Relaxed structures: P6322 Ni3N(10-11) on F-43m CuI(110)

4 cells of Ni3N(10-11) on 4 of CuI(110), with [11-2-3] along [001]; the film is strained by +0.0% and −4.3% in the plane and +2.2% along its normal. The learned potential PET-MAD placed the film on the substrate, for up to three pairs of terminations. DFT then relaxed up to 6 Å on each side of the interface, with the rest of the substrate held and the rest of the film rigid, and the same atoms of each slab alone.

The interface (36 Cu, 36 I, 32 N and 96 Ni atoms), relaxed in r2SCAN+rVV10:
200
Lattice="0 5.9851 0 -16.9285 0 0 0 0 43.2" pbc="T T F"
I -14.829 1.431 6.809
I -10.597 1.431 6.809
I -6.365 1.431 6.809
I -2.132 1.431 6.809
Cu -12.714 0.667 8
Cu -8.482 0.667 8
Cu -4.25 0.667 8
Cu -0.018 0.667 8
Cu -14.791 2.717 8.991
Cu -10.559 2.717 8.991
Cu -6.327 2.717 8.991
Cu -2.095 2.717 8.991
I -16.915 4.346 9.123
I -12.683 4.346 9.123
I -8.451 4.346 9.123
I -4.219 4.346 9.123
Cu -16.922 5.941 11.124
Cu -12.69 5.941 11.124
Cu -8.458 5.941 11.124
Cu -4.226 5.941 11.124
I -14.808 1.448 11.246
I -10.576 1.448 11.246
I -6.344 1.448 11.246
I -2.112 1.448 11.246
Cu -14.812 2.993 13.32
Cu -10.58 2.993 13.32
Cu -6.348 2.993 13.32
Cu -2.116 2.993 13.32
I -12.696 4.489 13.32
I -8.464 4.489 13.32
I -4.232 4.489 13.32
I 0 4.489 13.32
Cu -12.696 0 15.436
Cu -8.464 0 15.436
Cu -4.232 0 15.436
Cu 0 0 15.436
I -14.812 1.496 15.436
I -10.58 1.496 15.436
I -6.348 1.496 15.436
I -2.116 1.496 15.436
Cu -14.812 2.993 17.552
Cu -10.58 2.993 17.552
Cu -6.348 2.993 17.552
Cu -2.116 2.993 17.552
I -12.696 4.489 17.552
I -8.464 4.489 17.552
I -4.232 4.489 17.552
I 0 4.489 17.552
I -10.574 1.413 19.582
I -2.115 1.438 19.611
I -14.784 1.512 19.648
I -6.346 1.477 19.588
Cu -16.871 0.014 19.667
Cu -12.717 5.917 19.731
Cu -4.263 5.934 19.717
Cu -8.435 5.904 19.761
Cu -10.64 3.13 21.457
Cu -2.102 3.132 21.474
Cu -6.264 3.15 21.601
Cu -14.786 3.108 21.718
I -8.482 4.422 21.881
I -12.693 4.542 21.897
I 0 4.546 21.856
I -4.154 4.572 21.908
I -6.435 1.171 23.249
I -10.53 1.38 23.522
I -14.899 1.346 23.594
I -2.111 1.891 23.835
Cu -16.732 4.471 24.544
Cu -4.146 5.914 24.472
Cu -12.69 0.456 24.919
Cu -8.474 4.941 24.889
Ni -9.967 2.93 25.429
Ni -14.255 4.458 25.4
Ni -1.645 5.902 25.365
Ni -5.774 1.461 25.514
Ni -1.78 3.47 25.835
Ni -10.333 0.496 25.877
Ni -14.504 2.058 25.905
Ni -6.11 5.046 25.88
Ni -16.121 0.141 26.316
Ni -3.411 1.628 26.353
Ni -7.625 3.161 26.357
Ni -11.906 4.626 26.38
Ni -3.61 5.06 26.748
Ni -7.86 0.609 26.753
Ni -12.045 2.088 26.808
Ni -16.277 3.596 26.78
N -2.298 0.37 27
N -10.759 3.397 26.974
N -14.976 4.903 26.969
N -6.56 1.906 27.059
Ni -13.608 0.136 27.248
Ni -9.368 4.606 27.219
Ni -0.914 1.579 27.288
Ni -5.134 3.096 27.285
N -9.537 0.418 27.514
N -13.747 1.933 27.543
N -1.05 3.37 27.489
N -5.292 4.886 27.474
Ni -1.112 5.171 27.745
Ni -5.35 0.701 27.84
Ni -9.578 2.21 27.832
Ni -13.807 3.722 27.812
Ni -11.226 0.203 28.288
Ni -15.462 1.702 28.27
Ni -2.76 3.19 28.258
Ni -6.994 4.695 28.279
Ni -2.954 0.714 28.748
Ni -7.203 2.228 28.788
Ni -11.407 3.719 28.759
Ni -15.637 5.221 28.754
Ni -8.796 0.28 29.24
Ni -0.315 3.291 29.229
Ni -4.554 4.771 29.226
Ni -13.021 1.795 29.264
Ni -0.487 0.756 29.701
Ni -4.714 2.265 29.719
Ni -8.953 3.777 29.705
Ni -13.18 5.261 29.707
N -11.88 0.566 29.99
N -16.123 2.056 29.979
N -3.413 3.56 29.976
N -7.642 5.061 29.986
Ni -6.262 0.291 30.229
Ni -10.504 1.791 30.232
Ni -14.754 3.288 30.228
Ni -2.037 4.778 30.213
N -2.181 0.581 30.457
N -6.412 2.082 30.47
N -10.646 3.582 30.459
N -14.877 5.078 30.459
Ni -2.232 2.373 30.739
Ni -14.934 0.882 30.75
Ni -6.465 3.875 30.755
Ni -10.698 5.372 30.76
Ni -3.875 0.384 31.212
Ni -8.107 1.88 31.212
Ni -12.339 3.376 31.212
Ni -16.571 4.872 31.212
Ni -12.534 0.913 31.697
Ni -16.767 2.41 31.697
Ni -4.07 3.906 31.697
Ni -8.302 5.402 31.697
Ni -1.425 0.485 32.189
Ni -5.657 1.982 32.189
Ni -9.889 3.478 32.189
Ni -14.121 4.974 32.189
Ni -10.069 0.957 32.65
Ni -14.301 2.453 32.65
Ni -1.605 3.95 32.65
Ni -5.837 5.446 32.65
N -4.527 0.737 32.926
N -8.759 2.233 32.926
N -12.991 3.729 32.926
N -0.294 5.226 32.926
Ni -15.858 0.474 33.161
Ni -3.162 1.97 33.161
Ni -7.394 3.466 33.161
Ni -11.626 4.963 33.161
N -11.763 0.774 33.408
N -15.995 2.27 33.408
N -3.299 3.766 33.408
N -7.531 5.263 33.408
Ni -7.557 1.073 33.699
Ni -11.789 2.569 33.699
Ni -16.021 4.065 33.699
Ni -3.325 5.561 33.699
Ni -13.477 0.589 34.115
Ni -0.781 2.085 34.115
Ni -5.013 3.581 34.115
Ni -9.245 5.077 34.115
Ni -5.174 1.075 34.652
Ni -9.406 2.571 34.652
Ni -13.638 4.067 34.652
Ni -0.942 5.564 34.652
Ni -11.022 0.652 35.124
Ni -15.254 2.148 35.124
Ni -2.558 3.644 35.124
Ni -6.79 5.141 35.124
Ni -2.674 1.129 35.612
Ni -6.906 2.626 35.612
Ni -11.139 4.122 35.612
Ni -15.371 5.618 35.612
N -14.108 0.949 35.892
N -1.412 2.445 35.892
N -5.644 3.941 35.892
N -9.876 5.438 35.892
Ni -8.579 0.674 36.062
Ni -12.811 2.17 36.062
Ni -0.115 3.666 36.062
Ni -4.347 5.162 36.062
N -4.296 0.908 36.309
N -8.528 2.404 36.309
N -12.76 3.9 36.309
N -0.064 5.397 36.309
Ni -0.296 1.149 36.415
Ni -4.528 2.645 36.415
Ni -8.76 4.141 36.415
Ni -12.992 5.638 36.415

The strained slab of P6322 Ni3N(10-11) alone (32 N and 96 Ni atoms), relaxed in r2SCAN+rVV10:
128
Lattice="0 5.9851 0 -16.9285 0 0 0 0 24" pbc="T T F"
Ni -5.625 1.389 6.502
Ni -9.858 2.886 6.502
Ni -14.09 4.382 6.502
Ni -1.393 5.878 6.502
Ni -10.394 0.575 6.984
Ni -14.626 2.071 6.984
Ni -1.93 3.567 6.984
Ni -6.162 5.064 6.984
Ni -16.067 0.179 7.387
Ni -3.371 1.675 7.388
Ni -7.603 3.171 7.387
Ni -11.835 4.667 7.387
Ni -7.849 0.638 7.761
Ni -12.081 2.134 7.761
Ni -16.314 3.631 7.76
Ni -3.617 5.127 7.761
N -2.277 0.386 7.936
N -6.509 1.882 7.936
N -10.742 3.379 7.936
N -14.974 4.875 7.936
Ni -13.587 0.119 8.27
Ni -0.89 1.615 8.27
Ni -5.123 3.112 8.27
Ni -9.355 4.608 8.27
N -9.513 0.41 8.515
N -13.745 1.906 8.515
N -1.049 3.402 8.515
N -5.281 4.899 8.515
Ni -5.336 0.712 8.874
Ni -9.568 2.208 8.874
Ni -13.8 3.704 8.874
Ni -1.104 5.2 8.875
Ni -11.232 0.204 9.31
Ni -15.464 1.7 9.31
Ni -2.768 3.197 9.31
Ni -7 4.693 9.31
Ni -2.928 0.719 9.778
Ni -7.16 2.216 9.778
Ni -11.392 3.712 9.778
Ni -15.624 5.208 9.777
Ni -8.784 0.292 10.263
Ni -13.017 1.789 10.263
Ni -0.32 3.285 10.263
Ni -4.552 4.781 10.263
Ni -0.474 0.773 10.738
Ni -4.706 2.269 10.738
Ni -8.938 3.765 10.738
Ni -13.17 5.261 10.738
N -11.874 0.575 11.013
N -16.106 2.071 11.013
N -3.41 3.567 11.013
N -7.642 5.063 11.013
Ni -6.268 0.298 11.261
Ni -10.5 1.794 11.261
Ni -14.732 3.291 11.261
Ni -2.036 4.787 11.261
N -2.177 0.595 11.478
N -6.409 2.091 11.478
N -10.641 3.587 11.478
N -14.873 5.083 11.478
Ni -14.924 0.886 11.778
Ni -2.227 2.382 11.778
Ni -6.459 3.878 11.778
Ni -10.691 5.375 11.778
Ni -3.869 0.389 12.238
Ni -8.101 1.885 12.238
Ni -12.333 3.382 12.238
Ni -16.565 4.878 12.238
Ni -12.528 0.919 12.723
Ni -16.761 2.415 12.723
Ni -4.064 3.912 12.723
Ni -8.296 5.408 12.723
Ni -1.419 0.491 13.215
Ni -5.651 1.987 13.215
Ni -9.883 3.484 13.215
Ni -14.115 4.98 13.215
Ni -10.063 0.963 13.676
Ni -14.295 2.459 13.676
Ni -1.599 3.955 13.676
Ni -5.831 5.451 13.676
N -4.521 0.742 13.951
N -8.753 2.239 13.951
N -12.985 3.735 13.951
N -0.289 5.231 13.951
Ni -15.853 0.479 14.187
Ni -3.156 1.976 14.187
Ni -7.388 3.472 14.187
Ni -11.62 4.968 14.187
N -11.758 0.779 14.434
N -15.99 2.276 14.434
N -3.293 3.772 14.434
N -7.525 5.268 14.434
Ni -7.551 1.078 14.725
Ni -11.784 2.574 14.725
Ni -16.016 4.071 14.725
Ni -3.319 5.567 14.725
Ni -13.471 0.594 15.141
Ni -0.775 2.09 15.141
Ni -5.007 3.587 15.141
Ni -9.239 5.083 15.141
Ni -5.168 1.08 15.678
Ni -9.4 2.577 15.678
Ni -13.633 4.073 15.678
Ni -0.936 5.569 15.678
Ni -11.016 0.657 16.15
Ni -15.249 2.154 16.15
Ni -2.552 3.65 16.15
Ni -6.784 5.146 16.15
Ni -2.668 1.135 16.638
Ni -6.901 2.631 16.638
Ni -11.133 4.128 16.638
Ni -15.365 5.624 16.638
N -14.103 0.954 16.917
N -1.406 2.451 16.917
N -5.638 3.947 16.917
N -9.87 5.443 16.917
Ni -8.573 0.679 17.087
Ni -12.805 2.176 17.087
Ni -0.109 3.672 17.087
Ni -4.341 5.168 17.087
N -4.29 0.913 17.335
N -8.522 2.41 17.335
N -12.755 3.906 17.335
N -0.058 5.402 17.335
Ni -0.29 1.154 17.441
Ni -4.522 2.651 17.441
Ni -8.754 4.147 17.441
Ni -12.986 5.643 17.441

The interface (36 Cu, 36 I, 32 N and 96 Ni atoms), relaxed in r2SCAN+rVV10:
200
Lattice="0 5.9851 0 -16.9285 0 0 0 0 43.2" pbc="T T F"
I -14.829 1.431 6.985
I -10.597 1.431 6.985
I -6.365 1.431 6.985
I -2.132 1.431 6.985
Cu -12.714 0.667 8.177
Cu -8.482 0.667 8.177
Cu -4.25 0.667 8.177
Cu -0.018 0.667 8.177
Cu -14.791 2.717 9.168
Cu -10.559 2.717 9.168
Cu -6.327 2.717 9.168
Cu -2.095 2.717 9.168
I -16.915 4.346 9.3
I -12.683 4.346 9.3
I -8.451 4.346 9.3
I -4.219 4.346 9.3
Cu -16.922 5.941 11.301
Cu -12.69 5.941 11.301
Cu -8.458 5.941 11.301
Cu -4.226 5.941 11.301
I -14.808 1.448 11.423
I -10.576 1.448 11.423
I -6.344 1.448 11.423
I -2.112 1.448 11.423
Cu -14.812 2.993 13.497
Cu -10.58 2.993 13.497
Cu -6.348 2.993 13.497
Cu -2.116 2.993 13.497
I -12.696 4.489 13.497
I -8.464 4.489 13.497
I -4.232 4.489 13.497
I 0 4.489 13.497
Cu -12.696 0 15.613
Cu -8.464 0 15.613
Cu -4.232 0 15.613
Cu 0 0 15.613
I -14.812 1.496 15.613
I -10.58 1.496 15.613
I -6.348 1.496 15.613
I -2.116 1.496 15.613
Cu -14.812 2.993 17.729
Cu -10.58 2.993 17.729
Cu -6.348 2.993 17.729
Cu -2.116 2.993 17.729
I -12.696 4.489 17.729
I -8.464 4.489 17.729
I -4.232 4.489 17.729
I 0 4.489 17.729
I -6.334 1.414 19.737
I -14.792 1.41 19.758
I -10.57 1.478 19.81
I -2.096 1.518 19.805
Cu -12.645 5.923 19.92
Cu -0.029 5.943 19.892
Cu -8.475 5.95 19.868
Cu -4.172 5.953 19.882
Cu -14.787 3.13 21.63
Cu -6.416 3.098 21.626
Cu -10.451 2.961 21.938
Cu -2.116 3.12 21.937
I -4.312 4.481 22.004
I -8.458 4.554 22.024
I -12.62 4.398 22.085
I -16.878 4.513 22.065
I -2.355 1.101 23.528
I -14.723 1.416 23.684
I -10.627 1.187 23.799
I -6.578 1.586 23.76
Cu -2.487 3.475 24.47
Cu -6.698 4.925 24.458
Cu -16.733 5.739 24.716
Cu -12.476 4.378 24.758
Ni -4.344 4.877 25.337
Ni -8.684 0.5 25.36
Ni -12.863 1.895 25.352
Ni -0.183 3.424 25.425
Ni -14.423 0.015 25.828
Ni -5.885 3.022 25.798
Ni -1.66 1.581 25.91
Ni -10.139 4.588 25.947
Ni -6.045 0.495 26.308
Ni -10.343 2.068 26.259
Ni -14.553 3.484 26.285
Ni -1.879 4.993 26.271
N -0.586 0.284 26.52
N -9.042 3.324 26.507
N -13.295 4.795 26.485
N -4.807 1.813 26.577
Ni -3.436 2.995 26.745
Ni -7.666 4.503 26.681
Ni -16.137 1.474 26.798
Ni -11.927 5.984 26.81
N -7.804 0.327 26.936
N -12.039 1.8 26.976
N -16.245 3.267 26.98
N -3.591 4.806 26.959
Ni -3.629 0.614 27.24
Ni -7.863 2.128 27.23
Ni -12.098 3.601 27.209
Ni -16.319 5.073 27.227
Ni -9.497 0.127 27.748
Ni -13.746 1.6 27.744
Ni -5.285 4.565 27.736
Ni -1.026 3.085 27.785
Ni -1.228 0.601 28.247
Ni -9.681 3.611 28.24
Ni -13.931 5.107 28.247
Ni -5.465 2.131 28.251
Ni -7.07 0.203 28.696
Ni -11.28 1.703 28.707
Ni -15.523 3.189 28.73
Ni -2.851 4.689 28.718
Ni -15.686 0.661 29.193
Ni -2.997 2.165 29.184
Ni -7.234 3.676 29.175
Ni -11.448 5.153 29.185
N -10.153 0.47 29.459
N -14.386 1.958 29.461
N -1.703 3.467 29.462
N -5.935 4.961 29.451
Ni -4.561 0.192 29.694
Ni -8.777 1.688 29.703
Ni -13.008 3.181 29.693
Ni -0.314 4.679 29.696
N -8.913 3.478 29.943
N -13.142 4.97 29.938
N -0.453 0.484 29.95
N -4.686 1.983 29.954
Ni -13.2 0.78 30.221
Ni -0.519 2.277 30.233
Ni -4.752 3.779 30.23
Ni -8.974 5.274 30.23
Ni -2.147 0.28 30.689
Ni -6.378 1.779 30.69
Ni -10.605 3.274 30.69
Ni -14.833 4.769 30.692
Ni -10.813 0.813 31.18
Ni -15.045 2.309 31.18
Ni -2.349 3.806 31.18
Ni -6.581 5.302 31.18
Ni -16.633 0.38 31.66
Ni -3.937 1.877 31.66
Ni -8.169 3.373 31.66
Ni -12.401 4.869 31.66
Ni -8.35 0.859 32.128
Ni -12.582 2.356 32.128
Ni -16.814 3.852 32.128
Ni -4.118 5.348 32.128
N -2.795 0.635 32.407
N -7.027 2.131 32.407
N -11.259 3.627 32.407
N -15.491 5.124 32.407
Ni -14.128 0.368 32.661
Ni -1.432 1.864 32.661
Ni -5.664 3.361 32.661
Ni -9.896 4.857 32.661
N -10.056 0.674 32.87
N -14.288 2.171 32.87
N -1.592 3.667 32.87
N -5.824 5.163 32.87
Ni -5.831 0.972 33.198
Ni -10.063 2.468 33.198
Ni -14.295 3.964 33.198
Ni -1.599 5.46 33.198
Ni -11.765 0.485 33.605
Ni -15.997 1.981 33.605
Ni -3.301 3.477 33.605
Ni -7.533 4.974 33.605
Ni -3.45 0.993 34.091
Ni -7.682 2.489 34.091
Ni -11.914 3.986 34.091
Ni -16.146 5.482 34.091
Ni -9.327 0.502 34.587
Ni -13.559 1.999 34.587
Ni -0.862 3.495 34.587
Ni -5.095 4.991 34.587
Ni -1.009 1.055 35.216
Ni -5.241 2.551 35.216
Ni -9.473 4.047 35.216
Ni -13.705 5.543 35.216
N -12.379 0.848 35.356
N -16.611 2.344 35.356
N -3.914 3.84 35.356
N -8.147 5.337 35.356
Ni -6.796 0.559 35.592
Ni -11.028 2.056 35.592
Ni -15.261 3.552 35.592
Ni -2.564 5.048 35.592
N -2.691 0.821 35.932
N -6.923 2.317 35.932
N -11.155 3.814 35.932
N -15.387 5.31 35.932
Ni -15.485 1.106 35.965
Ni -2.788 2.603 35.965
Ni -7.021 4.099 35.965
Ni -11.253 5.595 35.965
Ni -4.423 0.55 36.251
Ni -8.655 2.046 36.251
Ni -12.887 3.543 36.251
Ni -0.191 5.039 36.251

The strained slab of P6322 Ni3N(10-11) alone (32 N and 96 Ni atoms), relaxed in r2SCAN+rVV10:
128
Lattice="0 5.9851 0 -16.9285 0 0 0 0 24" pbc="T T F"
Ni -8.74 0.449 6.593
Ni -12.972 1.945 6.593
Ni -0.276 3.441 6.593
Ni -4.508 4.938 6.593
Ni -14.323 0.077 7.095
Ni -1.627 1.573 7.095
Ni -5.859 3.07 7.095
Ni -10.091 4.566 7.095
Ni -6.058 0.524 7.439
Ni -10.29 2.02 7.439
Ni -14.522 3.516 7.439
Ni -1.825 5.013 7.439
N -0.554 0.297 7.615
N -4.786 1.794 7.615
N -9.018 3.29 7.615
N -13.25 4.786 7.615
Ni -16.099 1.488 7.824
Ni -3.403 2.985 7.824
Ni -7.635 4.481 7.824
Ni -11.867 5.977 7.824
N -7.763 0.296 8.048
N -11.995 1.792 8.048
N -16.227 3.288 8.048
N -3.53 4.785 8.048
Ni -3.598 0.614 8.326
Ni -7.83 2.11 8.326
Ni -12.062 3.606 8.326
Ni -16.295 5.103 8.326
Ni -9.478 0.1 8.924
Ni -13.71 1.596 8.924
Ni -1.014 3.093 8.924
Ni -5.246 4.589 8.924
Ni -1.197 0.602 9.377
Ni -5.429 2.098 9.377
Ni -9.661 3.595 9.377
Ni -13.893 5.091 9.377
Ni -7.062 0.196 9.845
Ni -11.294 1.693 9.845
Ni -15.526 3.189 9.845
Ni -2.829 4.685 9.845
Ni -15.675 0.665 10.302
Ni -2.979 2.162 10.302
Ni -7.211 3.658 10.302
Ni -11.443 5.154 10.302
N -10.154 0.474 10.6
N -14.386 1.971 10.6
N -1.69 3.467 10.6
N -5.922 4.963 10.6
Ni -4.529 0.188 10.832
Ni -8.762 1.684 10.832
Ni -12.994 3.18 10.832
Ni -0.297 4.676 10.832
N -0.433 0.482 11.074
N -4.665 1.978 11.074
N -8.897 3.475 11.074
N -13.129 4.971 11.074
Ni -13.203 0.778 11.369
Ni -0.507 2.275 11.369
Ni -4.739 3.771 11.369
Ni -8.971 5.267 11.369
Ni -2.127 0.283 11.825
Ni -6.359 1.779 11.825
Ni -10.591 3.275 11.825
Ni -14.823 4.771 11.825
Ni -10.8 0.812 12.315
Ni -15.033 2.308 12.315
Ni -2.336 3.804 12.315
Ni -6.568 5.301 12.315
Ni -16.62 0.379 12.795
Ni -3.924 1.875 12.795
Ni -8.156 3.372 12.795
Ni -12.388 4.868 12.795
Ni -8.337 0.858 13.263
Ni -12.569 2.354 13.263
Ni -16.802 3.851 13.263
Ni -4.105 5.347 13.263
N -2.783 0.633 13.542
N -7.015 2.13 13.542
N -11.247 3.626 13.542
N -15.479 5.122 13.542
Ni -14.116 0.367 13.796
Ni -1.419 1.863 13.796
Ni -5.651 3.359 13.796
Ni -9.883 4.856 13.796
N -10.044 0.673 14.005
N -14.276 2.169 14.005
N -1.579 3.666 14.005
N -5.811 5.162 14.005
Ni -5.819 0.97 14.333
Ni -10.051 2.467 14.333
Ni -14.283 3.963 14.333
Ni -1.587 5.459 14.333
Ni -11.752 0.483 14.74
Ni -15.985 1.98 14.74
Ni -3.288 3.476 14.74
Ni -7.52 4.972 14.74
Ni -3.438 0.992 15.226
Ni -7.67 2.488 15.226
Ni -11.902 3.984 15.226
Ni -16.134 5.481 15.226
Ni -9.314 0.501 15.722
Ni -13.546 1.997 15.722
Ni -0.85 3.494 15.722
Ni -5.082 4.99 15.722
Ni -0.997 1.053 16.351
Ni -5.229 2.55 16.351
Ni -9.461 4.046 16.351
Ni -13.693 5.542 16.351
N -12.366 0.846 16.491
N -16.598 2.343 16.491
N -3.902 3.839 16.491
N -8.134 5.335 16.491
Ni -6.784 0.558 16.727
Ni -11.016 2.054 16.727
Ni -15.248 3.551 16.727
Ni -2.552 5.047 16.727
N -2.678 0.82 17.067
Ni -15.472 1.105 17.1
N -6.91 2.316 17.067
Ni -2.776 2.601 17.1
N -11.143 3.812 17.067
Ni -7.008 4.098 17.1
N -15.375 5.309 17.067
Ni -11.24 5.594 17.1
Ni -4.411 0.549 17.386
Ni -8.643 2.045 17.386
Ni -12.875 3.541 17.386
Ni -0.178 5.038 17.386

The interface (36 Cu, 36 I, 32 N and 96 Ni atoms), relaxed in r2SCAN+rVV10:
200
Lattice="0 5.9851 0 -16.9285 0 0 0 0 43.2" pbc="T T F"
I -14.829 1.431 6.76
I -10.597 1.431 6.76
I -6.365 1.431 6.76
I -2.132 1.431 6.76
Cu -12.714 0.667 7.952
Cu -8.482 0.667 7.952
Cu -4.25 0.667 7.952
Cu -0.018 0.667 7.952
Cu -14.791 2.717 8.943
Cu -10.559 2.717 8.943
Cu -6.327 2.717 8.943
Cu -2.095 2.717 8.943
I -16.915 4.346 9.075
I -12.683 4.346 9.075
I -8.451 4.346 9.075
I -4.219 4.346 9.075
Cu -16.922 5.941 11.076
Cu -12.69 5.941 11.076
Cu -8.458 5.941 11.076
Cu -4.226 5.941 11.076
I -14.808 1.448 11.198
I -10.576 1.448 11.198
I -6.344 1.448 11.198
I -2.112 1.448 11.198
Cu -14.812 2.993 13.272
Cu -10.58 2.993 13.272
Cu -6.348 2.993 13.272
Cu -2.116 2.993 13.272
I -12.696 4.489 13.272
I -8.464 4.489 13.272
I -4.232 4.489 13.272
I 0 4.489 13.272
Cu -12.696 0 15.388
Cu -8.464 0 15.388
Cu -4.232 0 15.388
Cu 0 0 15.388
I -14.812 1.496 15.388
I -10.58 1.496 15.388
I -6.348 1.496 15.388
I -2.116 1.496 15.388
Cu -14.812 2.993 17.504
Cu -10.58 2.993 17.504
Cu -6.348 2.993 17.504
Cu -2.116 2.993 17.504
I -12.696 4.489 17.504
I -8.464 4.489 17.504
I -4.232 4.489 17.504
I 0 4.489 17.504
I -10.542 1.414 19.52
I -2.125 1.434 19.56
I -14.801 1.488 19.554
I -6.344 1.469 19.566
Cu -16.907 5.976 19.638
Cu -12.703 5.968 19.64
Cu -8.411 5.888 19.731
Cu -4.26 5.906 19.691
Cu -10.551 3.218 21.295
Cu -2.122 3.05 21.513
Cu -14.795 3.127 21.546
Cu -6.256 3.054 21.633
I -12.677 4.542 21.784
I -4.17 4.508 21.835
I -0.015 4.506 21.775
I -8.429 4.455 21.947
I -6.362 1.159 23.384
I -14.898 1.336 23.426
I -10.635 1.628 23.421
I -2.023 1.627 23.747
Cu -12.53 5.969 24.121
Cu -16.424 5.213 24.336
Cu -8.577 4.57 24.789
Cu -4.403 0.2 24.871
Ni -1.516 3.401 25.48
Ni -10.055 0.404 25.555
Ni -5.85 2.052 25.602
Ni -14.291 4.905 25.642
Ni -10.245 2.963 25.828
Ni -1.76 0.026 25.87
Ni -14.477 1.51 25.952
Ni -5.965 4.535 25.958
N -0.448 4.732 25.977
N -13.137 0.217 26.061
N -4.703 3.26 26.135
N -8.985 1.685 26.185
Ni -7.595 0.533 26.349
Ni -16.065 3.481 26.346
Ni -11.827 4.937 26.302
Ni -3.349 2.058 26.399
N -3.433 0.258 26.615
N -11.894 3.179 26.611
N -7.673 4.726 26.551
N -16.138 1.721 26.676
Ni -3.51 4.45 26.738
Ni -7.825 2.939 26.758
Ni -12.006 1.406 26.88
Ni -16.237 5.912 26.85
Ni -9.378 4.88 27.331
Ni -5.132 0.438 27.372
Ni -0.891 1.917 27.37
Ni -13.561 3.385 27.366
Ni -1.105 4.406 27.809
Ni -9.577 1.375 27.88
Ni -5.33 2.915 27.865
Ni -13.779 5.884 27.865
Ni -2.695 0.324 28.33
Ni -15.38 1.815 28.344
Ni -11.156 3.316 28.301
Ni -6.95 4.826 28.307
Ni -7.097 1.364 28.775
Ni -2.853 2.867 28.784
Ni -15.558 4.341 28.779
Ni -11.332 5.816 28.785
N -5.807 0.058 29.068
N -1.569 1.562 29.074
N -14.251 3.061 29.078
N -10.02 4.541 29.067
Ni -0.193 0.331 29.308
Ni -12.875 1.829 29.321
Ni -8.646 3.322 29.295
Ni -4.422 4.828 29.299
N -0.328 4.526 29.517
N -13.014 0.039 29.552
N -8.776 1.534 29.566
N -4.545 3.041 29.555
Ni -4.618 1.244 29.83
Ni -0.375 2.738 29.833
Ni -13.07 4.229 29.846
Ni -8.845 5.721 29.836
Ni -14.714 0.232 30.295
Ni -10.477 1.731 30.298
Ni -6.247 3.238 30.298
Ni -2.011 4.731 30.293
Ni -2.212 1.211 30.785
Ni -14.909 2.708 30.785
Ni -10.677 4.204 30.785
Ni -6.444 5.7 30.785
Ni -12.28 0.133 31.28
Ni -8.048 1.629 31.28
Ni -3.816 3.125 31.28
Ni -16.512 4.621 31.28
Ni -16.68 1.161 31.729
Ni -12.447 2.658 31.729
Ni -8.215 4.154 31.729
Ni -3.983 5.65 31.729
N -11.136 1.381 32.007
N -6.903 2.877 32.007
N -2.671 4.373 32.007
N -15.368 5.87 32.007
Ni -9.77 0.154 32.264
Ni -5.538 1.65 32.264
Ni -1.305 3.147 32.264
Ni -14.002 4.643 32.264
N -1.46 1.346 32.478
N -14.156 2.842 32.478
N -9.924 4.339 32.478
N -5.692 5.835 32.478
Ni -14.176 1.047 32.796
Ni -9.943 2.543 32.796
Ni -5.711 4.039 32.796
Ni -1.479 5.535 32.796
Ni -7.388 0.044 33.234
Ni -3.155 1.54 33.234
Ni -15.852 3.036 33.234
Ni -11.62 4.533 33.234
Ni -11.767 1.033 33.72
Ni -7.535 2.529 33.72
Ni -3.303 4.025 33.72
Ni -15.999 5.522 33.72
Ni -0.718 1.479 34.161
Ni -13.415 2.975 34.161
Ni -9.182 4.472 34.161
Ni -4.95 5.968 34.161
Ni -9.336 1.014 34.761
Ni -5.104 2.511 34.761
Ni -0.872 4.007 34.761
Ni -13.569 5.503 34.761
N -3.784 1.198 35.005
N -16.481 2.694 35.005
N -12.249 4.19 35.005
N -8.017 5.686 35.005
Ni -15.076 1.495 35.285
Ni -10.844 2.992 35.285
Ni -6.612 4.488 35.285
Ni -2.38 5.984 35.285
N -11.022 1.209 35.486
N -6.79 2.705 35.486
N -2.558 4.201 35.486
N -15.254 5.697 35.486
Ni -6.882 0.93 35.691
Ni -2.65 2.426 35.691
Ni -15.346 3.922 35.691
Ni -11.114 5.418 35.691
Ni -12.716 1.431 35.967
Ni -8.483 2.927 35.967
Ni -4.251 4.423 35.967
Ni -0.019 5.92 35.967
Ni -4.636 0.682 36.468
Ni -0.404 2.179 36.468
Ni -13.1 3.675 36.468
Ni -8.868 5.171 36.468
